Relaxed surfaces of Na2SnGeS3 (Cm)

Miller indices refer to the conventional cell with roughly a = 6.8 Å, b = 11.6 Å, c = 8.9 Å, beta = 102.5°. A slab's termination, or an adsorbate's site, needn't be the most stable one. Unless it was free, the lattice is the bulk crystal's, which may come from another functional.

A (001) slab (4 Ge, 8 Na, 12 S and 4 Sn atoms), relaxed in r2SCAN with the first 11 atoms held:
28
Lattice="6.7065 0 0 -3.2805 5.8494 0 0 0 29.6533" pbc="T T F"
S 1.027 1.754 12.179
S 4.334 0.047 12.285
S -2.079 3.803 12.285
Na 2.224 3.798 13.633
Sn 5.589 1.871 13.663
Sn -1.102 5.79 13.663
Ge 3.353 1.939 15.99
Ge 0.051 3.873 15.99
S 4.182 0.041 17.085
S -2.01 3.668 17.085
S 1.318 2.251 17.252
Ge 4.442 3.776 7.362
Ge 1.12 5.721 7.362
S 5.228 1.823 8.563
S 2.374 4.054 8.605
S -0.967 5.452 8.563
Na 0.021 0.037 10.208
Na 3.138 1.81 10.228
Na 0.043 3.622 10.228
Na 5.685 1.819 18.782
Na 2.41 4.115 18.816
Na -1.194 5.848 18.782
S 3.397 5.801 20.84
S 3.688 2.106 20.85
S 0.033 4.247 20.85
Na 1.222 2.086 21.95
Sn 4.533 0.151 22.269
Sn -2.086 4.027 22.269

A (010) slab (4 Ge, 8 Na, 12 S and 4 Sn atoms), relaxed in r2SCAN with the first 10 atoms held:
28
Lattice="6.7788 0 0 -2.066 8.5802 0 0 0 25.0044" pbc="T T F"
Na 6.604 0.037 11.446
Sn 4.439 3.313 11.519
Ge -0.022 5.64 11.522
S 2.231 1.935 11.68
S 2.149 6.735 11.807
S -1.24 6.735 13.197
S 5.62 1.935 13.325
Sn 1.05 3.313 13.486
Ge 3.368 5.64 13.482
Na 3.215 0.037 13.558
Sn 4.549 1.635 7.11
Na -1.452 8.219 7.33
S 2.179 1.83 7.408
S 2.629 7.486 7.57
Ge 1.777 6.001 8.934
Na 1.053 3.124 9.436
S -0.409 6.82 9.498
S 5.445 1.897 9.609
Na 3.189 0.427 9.686
Na 6.579 0.427 15.318
S 2.056 1.897 15.396
S 2.98 6.82 15.506
Na 4.443 3.124 15.568
Ge 5.167 6.001 16.07
S -0.76 7.486 17.434
S 5.569 1.83 17.596
Na 1.937 8.219 17.674
Sn 1.16 1.635 17.895

A (201) slab (8 Ge, 16 Na, 24 S and 8 Sn atoms), relaxed in r2SCAN with the first 28 atoms held:
56
Lattice="11.5739 0 0 5.7869 10.1676 0 0 0 23.8777" pbc="T T F"
Na 11.574 4.047 10.319
S 7.986 8.167 10.27
S 15.162 8.167 10.27
Na 3.95 0.125 10.436
Na 7.624 0.125 10.436
S 5.787 2.272 10.4
Sn 3.877 4.051 10.367
Sn 7.697 4.051 10.367
Na 11.574 0.063 10.561
S 2.071 2.255 10.624
S 9.503 2.255 10.624
Ge 9.66 6.59 10.711
Ge 13.487 6.59 10.711
S 11.574 8.062 10.747
S 9.375 6.349 13.13
S 13.773 6.349 13.13
Sn 1.91 2.233 13.227
Na 5.787 2.228 13.179
Sn 9.664 2.233 13.227
S 11.574 0.453 13.261
Na 7.624 8.474 13.296
Na 15.524 8.474 13.296
Na 11.574 8.412 13.422
S 3.716 0.436 13.485
S 7.858 0.436 13.485
Ge 3.873 4.772 13.571
Ge 7.701 4.772 13.571
S 5.787 6.243 13.608
S 11.574 4.328 7.548
S 3.588 0.163 7.571
S 7.986 0.163 7.571
Na 5.787 1.826 7.578
Na 1.852 2.19 7.621
Na 9.722 2.19 7.621
Ge 7.817 8.791 7.687
Ge 15.331 8.791 7.687
S 3.775 4.409 7.837
S 7.799 4.409 7.837
Sn 9.682 6.069 7.823
Sn 13.466 6.069 7.823
S 5.787 10.153 7.88
Na 5.787 6.571 8.651
S 3.548 4.44 15.898
S 8.026 4.44 15.898
Ge 9.842 3.071 15.955
Ge 13.305 3.071 15.955
S 11.574 4.605 15.97
Na 9.68 6.695 16.118
Na 13.467 6.695 16.118
S 11.574 8.69 16.106
Sn 3.796 0.17 16.189
Sn 7.778 0.17 16.189
Na 11.574 0.159 16.162
S 7.826 8.606 16.22
S 15.321 8.606 16.22
Na 5.787 6.754 16.367

A (021) slab (6 Ge, 12 Na, 18 S and 6 Sn atoms), relaxed in r2SCAN with the first 14 atoms held:
42
Lattice="6.7788 0 0 1.3234 10.3493 0 0 0 28.3572" pbc="T T F"
S 5.62 6.918 12.208
Na 6.604 4.294 12.704
Sn 1.05 8.151 12.845
S 1.285 1.844 13.268
S 2.231 5.998 13.572
Ge 3.368 10.078 14.149
Na 3.354 3.279 14.236
Sn 4.439 7.051 14.476
S 4.215 0.476 14.998
S 5.422 4.753 15.229
Na 6.604 2.239 15.75
Ge 6.757 8.982 15.774
Na 1.012 5.958 16.043
S 2.149 10.049 16.149
S 2.296 10.197 7.516
Na 3.554 7.706 7.982
Sn 2.974 1.096 8.292
S 4.678 5.176 8.554
S 5.65 9.365 8.822
Ge 5.409 3.18 9.276
Na 6.706 6.609 9.485
Sn 6.504 0.114 9.684
S 0.886 3.878 10.262
S 2.017 8.065 10.506
Ge 2.129 2.08 10.944
Na 3.238 5.475 10.884
Na 4.409 9.245 11.243
S 4.225 2.933 11.497
S 2.266 3.707 17.054
Na 3.201 1.056 17.529
Sn 4.503 4.777 17.588
S 6.033 9.029 18.17
S 5.635 2.678 18.413
Na 0.165 0.009 18.833
Ge 6.75 6.9 18.858
Sn 1.104 3.66 19.407
S 2.156 7.585 19.736
Ge 3.554 5.822 20.061
S 2.042 1.441 20.166
Na 4.321 9.219 20.346
Na 4.233 2.853 20.757
S 5.511 6.767 20.836

A (010) slab (8 Ge, 16 Na, 24 S and 8 Sn atoms), relaxed in r2SCAN with the first 24 atoms held:
56
Lattice="8.8254 0 0 3.1738 13.181 0 0 0 26.3939" pbc="T T F"
S 2.946 3.968 11.126
S 4.533 10.559 11.126
Sn 3.769 1.499 11.287
Ge 7.076 5.291 11.283
Sn 5.356 8.089 11.287
Ge 8.663 11.882 11.283
Na 0.077 0.161 11.36
Na 1.664 6.752 11.36
S 2.096 0.891 13.197
Na 0.853 3.318 13.197
Na 4.542 4.838 13.197
S 8.48 5.734 13.197
S 3.683 7.481 13.197
Na 2.44 9.908 13.197
Na 6.129 11.429 13.197
S 10.067 12.325 13.197
Na 0.077 0.161 15.034
Na 1.664 6.752 15.034
Sn 3.769 1.499 15.107
Ge 7.076 5.291 15.111
Sn 5.356 8.089 15.107
Ge 8.663 11.882 15.111
S 2.946 3.968 15.268
S 4.533 10.559 15.268
S 4.358 10.953 7.255
S 7.355 2.358 7.524
Na 0.05 0.132 7.604
Na 4.755 0.461 7.712
Sn 5.949 11.314 9.002
Na 9.523 3.343 9.101
Na 2.675 9.91 9.078
S 2.3 0.808 9.319
Ge 6.295 2.132 9.464
Sn 4.699 4.879 9.546
S 3.833 7.246 9.533
S 9.962 12.84 9.639
S 8.373 6.213 9.655
Ge 7.703 8.506 9.722
S 9.377 9.447 10.927
S 7.688 3.023 11.179
S 7.688 3.023 15.215
S 9.377 9.447 15.467
S 8.373 6.213 16.739
Ge 7.703 8.506 16.672
Sn 4.699 4.879 16.847
S 9.962 12.84 16.755
Ge 6.295 2.132 16.929
S 3.833 7.246 16.86
S 2.3 0.808 17.075
Na 9.523 3.343 17.293
Na 2.675 9.91 17.316
Sn 5.949 11.314 17.392
Na 4.755 0.461 18.682
Na 0.05 0.132 18.79
S 7.355 2.358 18.87
S 4.358 10.953 19.139
